Relaxed structures: Fm-3m MgO(100) on P42/mnm FeGa3(001)

9 cells of MgO(100) on 2 of FeGa3(001), with [01-1] along [110]; the film is strained by −1.7% and −1.7% in the plane and +1.2% along its normal. The learned potential PET-MAD placed the film on the substrate, for up to three pairs of terminations. DFT then relaxed up to 6 Å on each side of the interface, with the rest of the substrate held and the rest of the film rigid, and the same atoms of each slab alone.

The interface (28 Fe, 84 Ga, 81 Mg and 81 O atoms), relaxed in r2SCAN+rVV10:
274
Lattice="6.1677 6.1677 0 -6.1677 6.1677 0 0 0 56" pbc="T T F"
Ga -0.971 1.046 7.257
Ga -0.97 7.213 7.257
Ga -1.871 3.467 7.36
Ga -1.871 9.634 7.36
Ga 0.485 3.198 8.439
Ga -3.172 6.121 8.393
Ga 2.995 6.121 8.393
Ga 0.485 9.366 8.439
Fe -0.974 5.211 8.578
Fe 5.194 5.211 8.578
Fe 0.89 0.898 8.717
Fe 0.89 7.066 8.717
Ga -0.98 0.991 10.164
Ga -5.195 5.196 10.154
Ga 0.973 5.196 10.154
Ga -0.98 7.158 10.164
Ga -2.111 4.047 10.283
Ga -4.01 8.254 10.285
Ga 2.158 8.254 10.285
Ga -2.111 10.215 10.283
Ga 0.004 3.089 11.827
Ga -3.077 6.158 11.834
Ga 3.091 6.158 11.834
Ga 0.004 9.257 11.827
Fe -2.122 2.122 11.852
Fe -4.04 4.041 11.86
Fe 2.128 4.041 11.86
Fe -2.122 8.29 11.852
Ga 2.126 2.126 13.386
Ga -2.126 4.042 13.386
Ga 4.042 4.042 13.386
Ga 2.126 8.294 13.386
Ga -0.958 0.958 13.555
Ga -5.21 5.21 13.555
Ga 0.958 5.21 13.555
Ga -0.958 7.125 13.555
Fe 0.966 0.966 15.086
Ga 0 3.084 15.086
Fe -0.966 5.202 15.086
Fe 5.202 5.202 15.086
Ga -3.084 6.168 15.086
Ga 3.084 6.168 15.086
Fe 0.966 7.134 15.086
Ga 0 9.252 15.086
Ga -0.958 0.958 16.616
Ga -5.21 5.21 16.616
Ga 0.958 5.21 16.616
Ga -0.958 7.125 16.616
Ga 2.126 2.126 16.786
Ga -2.126 4.042 16.786
Ga 4.042 4.042 16.786
Ga 2.126 8.294 16.786
Fe -2.118 2.118 18.316
Ga 0 3.084 18.316
Fe 2.118 4.05 18.316
Fe -4.05 4.05 18.316
Ga -3.084 6.168 18.316
Ga 3.084 6.168 18.316
Fe -2.118 8.285 18.316
Ga 0 9.252 18.316
Ga 2.126 2.126 19.847
Ga -2.126 4.042 19.847
Ga 4.042 4.042 19.847
Ga 2.126 8.294 19.847
Ga -0.958 0.958 20.016
Ga -5.21 5.21 20.016
Ga 0.958 5.21 20.016
Ga -0.958 7.125 20.016
Fe 0.966 0.966 21.547
Ga 0 3.084 21.547
Fe -0.966 5.202 21.547
Fe 5.202 5.202 21.547
Ga -3.084 6.168 21.547
Ga 3.084 6.168 21.547
Fe 0.966 7.134 21.547
Ga 0 9.252 21.547
Ga -0.958 0.958 23.077
Ga -5.21 5.21 23.077
Ga 0.958 5.21 23.077
Ga -0.958 7.125 23.077
Ga 2.126 2.126 23.247
Ga -2.126 4.042 23.247
Ga 4.042 4.042 23.247
Ga 2.126 8.294 23.247
Fe -2.125 2.126 24.735
Fe -4.044 4.044 24.75
Ga -0.002 3.117 24.784
Fe 2.116 4.052 24.813
Ga -3.05 6.168 24.791
Ga 3.051 6.17 24.784
Fe -2.122 8.29 24.816
Ga 0 9.219 24.791
Ga -0.98 0.981 26.326
Ga -2.132 4.02 26.306
Ga 2.148 8.301 26.306
Ga -5.1 5.101 26.442
Ga -4.055 8.266 26.365
Ga -2.1 10.225 26.366
Ga 0.946 5.224 26.538
Ga -0.993 7.161 26.607
Fe 0.762 0.783 27.927
Fe 5.384 5.409 27.928
Fe -1.036 5.139 28.027
Fe 1.029 7.208 28.027
Ga 0.239 3.123 28.157
Ga 3.046 5.937 28.16
Ga -3.155 6.272 28.265
Ga -0.11 9.325 28.264
Ga -1.119 1.126 29.335
Ga -2.207 3.894 29.528
Ga 2.267 8.39 29.521
Ga 0.073 6.098 29.721
Mg -6.037 6.042 31.737
O 0.119 6.053 31.682
Mg 0.142 3.934 31.843
Mg -4.032 4.036 31.81
O -1.92 4.014 31.796
O 2.168 4.004 31.809
Mg 2.238 6.032 31.843
Mg -2.007 6.083 31.841
Mg -4.001 8.104 31.759
O -1.936 8.109 31.814
O 2.158 8.093 31.8
Mg 0.09 8.179 31.842
Mg -1.932 10.173 31.758
Mg -1.921 1.924 31.879
O 0.122 1.936 31.881
O -3.998 6.06 31.861
O 4.236 6.051 31.881
O 0.112 10.17 31.861
O 0.114 4.016 33.94
Mg 2.183 3.99 33.941
Mg -4.01 6.064 33.947
O -1.922 6.054 33.939
O 2.156 6.059 33.941
Mg -1.95 8.123 33.941
O 0.118 8.095 33.94
Mg 0.109 10.182 33.947
Mg 0.129 1.927 33.957
O -1.948 1.953 33.963
O -3.988 3.993 33.95
Mg -1.942 4.004 33.968
Mg 4.246 6.044 33.957
O -6.049 6.054 33.987
Mg 0.117 6.056 33.998
O -3.99 8.115 33.967
Mg 2.169 8.115 33.968
O -1.943 10.163 33.967
Mg -1.938 1.944 36.081
O 0.116 1.949 36.082
Mg -3.997 4.003 36.079
O -1.937 4.003 36.079
Mg 0.119 3.997 36.084
O 2.169 4.003 36.08
Mg -6.05 6.055 36.079
O -3.99 6.055 36.082
Mg -1.944 6.06 36.084
O 0.116 6.056 36.082
Mg 2.176 6.054 36.084
O 4.224 6.058 36.083
Mg -3.993 8.113 36.076
O -1.936 8.109 36.081
Mg 0.113 8.117 36.084
O 2.17 8.111 36.079
Mg -1.94 10.166 36.076
O 0.118 10.163 36.082
O -1.939 1.945 38.205
Mg 0.117 1.945 38.205
O -3.995 4.001 38.205
Mg -1.939 4.001 38.205
O 0.117 4.001 38.205
Mg 2.172 4.001 38.205
O -6.051 6.057 38.205
Mg -3.995 6.057 38.205
O -1.939 6.057 38.205
Mg 0.117 6.057 38.205
O 2.172 6.057 38.205
Mg 4.228 6.057 38.205
O -3.995 8.113 38.205
Mg -1.939 8.113 38.205
O 0.116 8.113 38.205
Mg 2.172 8.113 38.205
O -1.939 10.168 38.205
Mg 0.116 10.168 38.205
Mg -1.939 1.945 40.323
O 0.117 1.945 40.323
Mg -3.995 4.001 40.323
O -1.939 4.001 40.323
Mg 0.117 4.001 40.323
O 2.172 4.001 40.323
Mg -6.051 6.057 40.323
O -3.995 6.057 40.323
Mg -1.939 6.057 40.323
O 0.117 6.057 40.323
Mg 2.172 6.057 40.323
O 4.228 6.057 40.323
Mg -3.995 8.113 40.323
O -1.939 8.113 40.323
Mg 0.116 8.113 40.323
O 2.172 8.113 40.323
Mg -1.939 10.168 40.323
O 0.116 10.168 40.323
O -1.939 1.945 42.441
Mg 0.117 1.945 42.441
O -3.995 4.001 42.441
Mg -1.939 4.001 42.441
O 0.117 4.001 42.441
Mg 2.172 4.001 42.441
O -6.051 6.057 42.441
Mg -3.995 6.057 42.441
O -1.939 6.057 42.441
Mg 0.117 6.057 42.441
O 2.172 6.057 42.441
Mg 4.228 6.057 42.441
O -3.995 8.113 42.441
Mg -1.939 8.113 42.441
O 0.116 8.113 42.441
Mg 2.172 8.113 42.441
O -1.939 10.168 42.441
Mg 0.116 10.168 42.441
O 0.115 1.944 44.542
O -1.941 4 44.542
O 2.171 3.999 44.542
O -3.996 6.055 44.542
O 0.115 6.055 44.542
O 4.227 6.055 44.542
O -1.94 8.111 44.542
O 2.171 8.111 44.542
O 0.115 10.167 44.542
Mg -1.94 1.943 44.562
Mg -3.996 3.999 44.562
Mg 0.116 3.999 44.562
Mg -6.052 6.055 44.562
Mg -1.94 6.055 44.562
Mg 2.172 6.055 44.562
Mg -3.996 8.111 44.562
Mg 0.116 8.111 44.562
Mg -1.94 10.167 44.562
O -1.941 1.943 46.656
Mg 0.115 1.942 46.675
O -3.997 3.999 46.656
Mg -1.941 3.998 46.675
O 0.115 3.999 46.656
Mg 2.171 3.998 46.675
O -6.053 6.054 46.656
Mg -3.997 6.054 46.675
O -1.941 6.054 46.656
Mg 0.115 6.054 46.675
O 2.171 6.054 46.656
Mg 4.227 6.054 46.675
O -3.997 8.11 46.656
Mg -1.941 8.11 46.675
O 0.115 8.11 46.656
Mg 2.171 8.11 46.675
O -1.941 10.166 46.656
Mg 0.115 10.166 46.675
Mg -1.941 1.941 48.785
O 0.115 1.942 48.797
Mg -3.997 3.997 48.785
O -1.941 3.998 48.797
Mg 0.115 3.997 48.785
O 2.171 3.998 48.797
Mg -6.052 6.053 48.785
O -3.996 6.054 48.797
Mg -1.941 6.053 48.785
O 0.115 6.053 48.797
Mg 2.171 6.053 48.785
O 4.227 6.053 48.797
Mg -3.997 8.109 48.785
O -1.941 8.109 48.797
Mg 0.115 8.109 48.785
O 2.171 8.109 48.797
Mg -1.941 10.165 48.785
O 0.115 10.165 48.797

The strained slab of Fm-3m MgO(100) alone (81 Mg and 81 O atoms), relaxed in r2SCAN+rVV10:
162
Lattice="6.1677 6.1677 0 -6.1677 6.1677 0 0 0 30.24" pbc="T T F"
Mg -1.94 1.951 6.647
O 0.116 1.951 6.609
Mg -3.996 4.007 6.647
O -1.94 4.007 6.609
Mg 0.116 4.007 6.647
O 2.172 4.007 6.609
Mg -6.052 6.063 6.647
O -3.996 6.063 6.609
Mg -1.94 6.063 6.647
O 0.116 6.063 6.609
Mg 2.172 6.063 6.647
O 4.228 6.063 6.609
Mg -3.996 8.118 6.647
O -1.94 8.118 6.609
Mg 0.116 8.118 6.647
O 2.172 8.118 6.609
Mg -1.94 10.174 6.647
O 0.116 10.174 6.609
O -1.94 1.951 8.758
Mg 0.116 1.951 8.752
O -3.996 4.007 8.758
Mg -1.94 4.007 8.752
O 0.116 4.007 8.758
Mg 2.172 4.007 8.752
O -6.052 6.063 8.758
Mg -3.996 6.063 8.752
O -1.94 6.063 8.758
Mg 0.116 6.063 8.752
O 2.172 6.063 8.758
Mg 4.228 6.063 8.752
O -3.996 8.119 8.758
Mg -1.94 8.119 8.752
O 0.116 8.119 8.758
Mg 2.172 8.119 8.752
O -1.94 10.175 8.758
Mg 0.116 10.175 8.752
Mg -1.94 1.951 10.879
O 0.116 1.951 10.879
Mg -3.996 4.007 10.879
O -1.94 4.007 10.879
Mg 0.116 4.007 10.879
O 2.172 4.007 10.879
Mg -6.052 6.063 10.879
O -3.996 6.063 10.879
Mg -1.94 6.063 10.879
O 0.116 6.063 10.879
Mg 2.172 6.063 10.879
O 4.228 6.063 10.879
Mg -3.996 8.119 10.879
O -1.94 8.119 10.879
Mg 0.116 8.119 10.879
O 2.172 8.119 10.879
Mg -1.94 10.175 10.879
O 0.116 10.175 10.879
O -1.94 1.951 13.002
Mg 0.116 1.951 13.002
O -3.996 4.007 13.002
Mg -1.94 4.007 13.002
O 0.116 4.007 13.002
Mg 2.172 4.007 13.002
O -6.052 6.063 13.002
Mg -3.996 6.063 13.002
O -1.94 6.063 13.002
Mg 0.116 6.063 13.002
O 2.172 6.063 13.002
Mg 4.228 6.063 13.002
O -3.996 8.119 13.002
Mg -1.94 8.119 13.002
O 0.116 8.119 13.002
Mg 2.172 8.119 13.002
O -1.94 10.175 13.002
Mg 0.116 10.175 13.002
Mg -1.94 1.951 15.12
O 0.116 1.951 15.12
Mg -3.996 4.007 15.12
O -1.94 4.007 15.12
Mg 0.116 4.007 15.12
O 2.172 4.007 15.12
Mg -6.052 6.063 15.12
O -3.996 6.063 15.12
Mg -1.94 6.063 15.12
O 0.116 6.063 15.12
Mg 2.172 6.063 15.12
O 4.228 6.063 15.12
Mg -3.996 8.119 15.12
O -1.94 8.119 15.12
Mg 0.116 8.119 15.12
O 2.172 8.119 15.12
Mg -1.94 10.175 15.12
O 0.116 10.175 15.12
O -1.94 1.951 17.238
Mg 0.116 1.951 17.238
O -3.996 4.007 17.238
Mg -1.94 4.007 17.238
O 0.116 4.007 17.238
Mg 2.172 4.007 17.238
O -6.052 6.063 17.238
Mg -3.996 6.063 17.238
O -1.94 6.063 17.238
Mg 0.116 6.063 17.238
O 2.172 6.063 17.238
Mg 4.228 6.063 17.238
O -3.996 8.119 17.238
Mg -1.94 8.119 17.238
O 0.116 8.119 17.238
Mg 2.172 8.119 17.238
O -1.94 10.175 17.238
Mg 0.116 10.175 17.238
O 0.115 1.95 19.34
O -1.941 4.006 19.34
O 2.171 4.006 19.34
O -3.997 6.062 19.34
O 0.115 6.062 19.34
O 4.227 6.062 19.34
O -1.941 8.118 19.34
O 2.171 8.118 19.34
O 0.115 10.174 19.34
Mg -1.941 1.95 19.359
Mg -3.997 4.006 19.359
Mg 0.115 4.006 19.359
Mg -6.053 6.062 19.359
Mg -1.941 6.062 19.359
Mg 2.171 6.061 19.359
Mg -3.997 8.117 19.359
Mg 0.115 8.117 19.359
Mg -1.941 10.173 19.359
O -1.942 1.949 21.453
Mg 0.115 1.949 21.473
O -3.998 4.005 21.453
Mg -1.941 4.005 21.473
O 0.114 4.005 21.453
Mg 2.17 4.005 21.473
O -6.054 6.061 21.453
Mg -3.997 6.061 21.473
O -1.942 6.061 21.453
Mg 0.114 6.061 21.473
O 2.17 6.061 21.453
Mg 4.226 6.061 21.473
O -3.998 8.117 21.453
Mg -1.941 8.117 21.473
O 0.114 8.117 21.453
Mg 2.17 8.117 21.473
O -1.942 10.173 21.453
Mg 0.114 10.172 21.473
Mg -1.941 1.948 23.582
O 0.115 1.948 23.595
Mg -3.997 4.004 23.582
O -1.941 4.004 23.595
Mg 0.115 4.004 23.582
O 2.171 4.004 23.595
Mg -6.053 6.06 23.582
O -3.997 6.06 23.595
Mg -1.941 6.06 23.582
O 0.115 6.06 23.595
Mg 2.171 6.059 23.582
O 4.227 6.06 23.595
Mg -3.997 8.115 23.582
O -1.941 8.116 23.595
Mg 0.115 8.115 23.582
O 2.171 8.116 23.595
Mg -1.941 10.171 23.582
O 0.115 10.172 23.595

The interface (28 Fe, 84 Ga, 81 Mg and 81 O atoms), relaxed in r2SCAN+rVV10:
274
Lattice="6.1677 6.1677 0 -6.1677 6.1677 0 0 0 56" pbc="T T F"
Ga -2.204 3.948 7.236
Ga -3.96 8.364 7.232
Ga 2.207 8.364 7.232
Ga -2.204 10.116 7.236
Ga 0.009 3.088 8.405
Ga -3.096 6.151 8.414
Ga 3.071 6.151 8.414
Ga 0.009 9.256 8.405
Fe 0.884 0.885 8.618
Fe -0.888 5.283 8.614
Fe 5.279 5.283 8.614
Fe 0.884 7.053 8.618
Ga 1.008 5.152 10.103
Ga -1.022 7.187 10.087
Ga 5.145 7.187 10.087
Ga 1.008 11.319 10.103
Ga -2.103 4.058 10.274
Ga -4.055 8.275 10.268
Ga 2.113 8.275 10.268
Ga -2.103 10.226 10.274
Fe -2.125 2.126 11.826
Ga 0.001 3.076 11.821
Fe -4.043 4.043 11.828
Fe 2.124 4.043 11.828
Ga -3.081 6.166 11.82
Ga 3.086 6.166 11.82
Fe -2.125 8.293 11.826
Ga 0.001 9.243 11.821
Ga 2.126 2.126 13.362
Ga -2.126 4.042 13.362
Ga 4.042 4.042 13.362
Ga 2.126 8.294 13.362
Ga -0.958 0.958 13.531
Ga -5.21 5.21 13.531
Ga 0.958 5.21 13.531
Ga -0.958 7.125 13.531
Fe 0.966 0.966 15.062
Ga 0 3.084 15.062
Fe -0.966 5.202 15.062
Fe 5.202 5.202 15.062
Ga -3.084 6.168 15.062
Ga 3.084 6.168 15.062
Fe 0.966 7.134 15.062
Ga 0 9.252 15.062
Ga -0.958 0.958 16.592
Ga -5.21 5.21 16.592
Ga 0.958 5.21 16.592
Ga -0.958 7.125 16.592
Ga 2.126 2.126 16.762
Ga -2.126 4.042 16.762
Ga 4.042 4.042 16.762
Ga 2.126 8.294 16.762
Fe -2.118 2.118 18.292
Ga 0 3.084 18.292
Fe 2.118 4.05 18.292
Fe -4.05 4.05 18.292
Ga -3.084 6.168 18.292
Ga 3.084 6.168 18.292
Fe -2.118 8.285 18.292
Ga 0 9.252 18.292
Ga 2.126 2.126 19.823
Ga -2.126 4.042 19.823
Ga 4.042 4.042 19.823
Ga 2.126 8.294 19.823
Ga -0.958 0.958 19.992
Ga -5.21 5.21 19.992
Ga 0.958 5.21 19.992
Ga -0.958 7.125 19.992
Fe 0.966 0.966 21.523
Ga 0 3.084 21.523
Fe -0.966 5.202 21.523
Fe 5.202 5.202 21.523
Ga -3.084 6.168 21.523
Ga 3.084 6.168 21.523
Fe 0.966 7.134 21.523
Ga 0 9.252 21.523
Ga -0.958 0.958 23.053
Ga -5.21 5.21 23.053
Ga 0.958 5.21 23.053
Ga -0.958 7.125 23.053
Ga 2.126 2.126 23.223
Ga -2.126 4.042 23.223
Ga 4.042 4.042 23.223
Ga 2.126 8.294 23.223
Ga 0.005 3.054 24.757
Fe 2.131 4.036 24.754
Ga -3.113 6.173 24.757
Ga 3.113 6.162 24.757
Fe -2.132 8.299 24.753
Fe 4.054 8.28 24.758
Ga -0.006 9.28 24.756
Fe 2.112 10.222 24.758
Ga 2.095 2.096 26.329
Ga -2.114 4.054 26.265
Ga 4.065 4.066 26.334
Ga 2.114 8.282 26.268
Ga 1.057 5.115 26.459
Ga -1.053 7.226 26.46
Ga 5.084 7.243 26.616
Ga 1.074 11.252 26.615
Fe -0.781 5.387 27.934
Fe 0.786 6.954 27.941
Fe 0.865 0.865 28.023
Fe 5.29 5.291 28.035
Ga 0.151 3.134 28.298
Ga 3.03 6.016 28.311
Ga -3.034 6.32 28.297
Ga -0.154 9.198 28.311
Ga -2.244 3.926 28.925
Ga 2.254 8.424 28.925
Ga 2.208 2.209 29.571
Ga 3.925 3.925 29.566
O -4.144 8.189 31.654
O -2.075 10.258 31.662
Mg -0.072 2.018 31.819
Mg 1.979 4.133 31.842
Mg -4.148 6.093 31.819
Mg -0.028 6.137 31.768
Mg 4.093 6.182 31.822
Mg -2.032 8.144 31.841
Mg 0.017 10.258 31.822
Mg -2.083 4.082 31.881
O -0.031 4.073 31.866
O -2.092 6.135 31.865
O 2.035 6.14 31.867
O -0.025 8.201 31.867
Mg 2.025 8.19 31.88
O 4.079 8.197 31.883
O 2.032 10.243 31.883
O -0.027 12.306 31.872
O 2.046 4.063 33.943
O -2.103 8.211 33.943
O -0.011 2.027 33.97
O -2.084 4.081 33.997
Mg -0.03 4.086 33.962
Mg -2.079 6.135 33.962
O -0.028 6.137 33.984
Mg 2.023 6.14 33.963
O 4.082 6.121 33.971
O -4.138 6.154 33.97
Mg -4.144 8.189 34.007
Mg -0.026 8.188 33.963
O 2.027 8.193 33.997
Mg 4.085 8.191 33.977
O -0.044 10.247 33.971
Mg -2.079 10.254 34.005
Mg 2.026 10.251 33.977
Mg -0.028 12.305 33.956
Mg -0.03 2.025 36.098
Mg -2.083 4.082 36.094
O -0.023 4.079 36.097
Mg 2.025 4.084 36.105
Mg -4.14 6.135 36.098
O -2.086 6.143 36.097
Mg -0.028 6.137 36.091
O 2.03 6.131 36.098
Mg 4.084 6.138 36.097
O -4.137 8.195 36.1
Mg -2.081 8.19 36.105
O -0.034 8.194 36.098
Mg 2.026 8.191 36.094
O 4.087 8.19 36.1
O -2.087 10.246 36.1
Mg -0.027 10.249 36.098
O 2.025 10.251 36.1
O -0.028 12.305 36.097
O -0.028 2.025 38.22
O -2.084 4.081 38.22
Mg -0.028 4.081 38.22
O 2.027 4.081 38.22
O -4.14 6.137 38.22
Mg -2.084 6.137 38.22
O -0.028 6.137 38.22
Mg 2.027 6.136 38.22
O 4.083 6.136 38.22
Mg -4.14 8.192 38.22
O -2.084 8.192 38.22
Mg -0.028 8.192 38.22
O 2.027 8.192 38.22
Mg 4.083 8.192 38.22
Mg -2.084 10.248 38.22
O -0.028 10.248 38.22
Mg 2.028 10.248 38.22
Mg -0.028 12.304 38.22
Mg -0.028 2.025 40.338
Mg -2.084 4.081 40.338
O -0.028 4.081 40.338
Mg 2.027 4.081 40.338
Mg -4.14 6.137 40.338
O -2.084 6.137 40.338
Mg -0.028 6.137 40.338
O 2.027 6.136 40.338
Mg 4.083 6.136 40.338
O -4.14 8.192 40.338
Mg -2.084 8.192 40.338
O -0.028 8.192 40.338
Mg 2.027 8.192 40.338
O 4.083 8.192 40.338
O -2.084 10.248 40.338
Mg -0.028 10.248 40.338
O 2.028 10.248 40.338
O -0.028 12.304 40.338
O -0.028 2.025 42.456
O -2.084 4.081 42.456
Mg -0.028 4.081 42.456
O 2.027 4.081 42.456
O -4.14 6.137 42.456
Mg -2.084 6.137 42.456
O -0.028 6.137 42.456
Mg 2.027 6.136 42.456
O 4.083 6.136 42.456
Mg -4.14 8.192 42.456
O -2.084 8.192 42.456
Mg -0.028 8.192 42.456
O 2.027 8.192 42.456
Mg 4.083 8.192 42.456
Mg -2.084 10.248 42.456
O -0.028 10.248 42.456
Mg 2.028 10.248 42.456
Mg -0.028 12.304 42.456
Mg -0.029 2.023 44.577
Mg -2.085 4.079 44.577
O -0.03 4.079 44.558
Mg 2.027 4.079 44.577
Mg -4.141 6.135 44.577
O -2.085 6.135 44.558
Mg -0.029 6.135 44.577
O 2.026 6.135 44.558
Mg 4.082 6.135 44.577
O -4.141 8.191 44.558
Mg -2.085 8.191 44.577
O -0.03 8.191 44.558
Mg 2.027 8.191 44.577
O 4.082 8.191 44.558
O -2.085 10.247 44.558
Mg -0.029 10.247 44.577
O 2.026 10.247 44.558
O -0.029 12.303 44.558
O -0.03 2.022 46.671
O -2.086 4.078 46.671
Mg -0.03 4.078 46.691
O 2.026 4.078 46.671
O -4.142 6.134 46.671
Mg -2.086 6.134 46.691
O -0.03 6.134 46.671
Mg 2.026 6.134 46.691
O 4.082 6.134 46.671
Mg -4.141 8.19 46.691
O -2.086 8.19 46.671
Mg -0.03 8.19 46.691
O 2.026 8.19 46.671
Mg 4.082 8.19 46.691
Mg -2.086 10.246 46.691
O -0.03 10.246 46.671
Mg 2.026 10.246 46.691
Mg -0.03 12.302 46.691
Mg -0.03 2.021 48.8
Mg -2.086 4.077 48.8
O -0.03 4.077 48.813
Mg 2.026 4.077 48.8
Mg -4.141 6.133 48.8
O -2.085 6.133 48.813
Mg -0.03 6.133 48.8
O 2.026 6.133 48.813
Mg 4.082 6.133 48.8
O -4.141 8.189 48.813
Mg -2.085 8.189 48.8
O -0.029 8.189 48.813
Mg 2.026 8.189 48.8
O 4.082 8.189 48.813
O -2.085 10.245 48.813
Mg -0.03 10.245 48.8
O 2.026 10.245 48.813
O -0.03 12.301 48.813
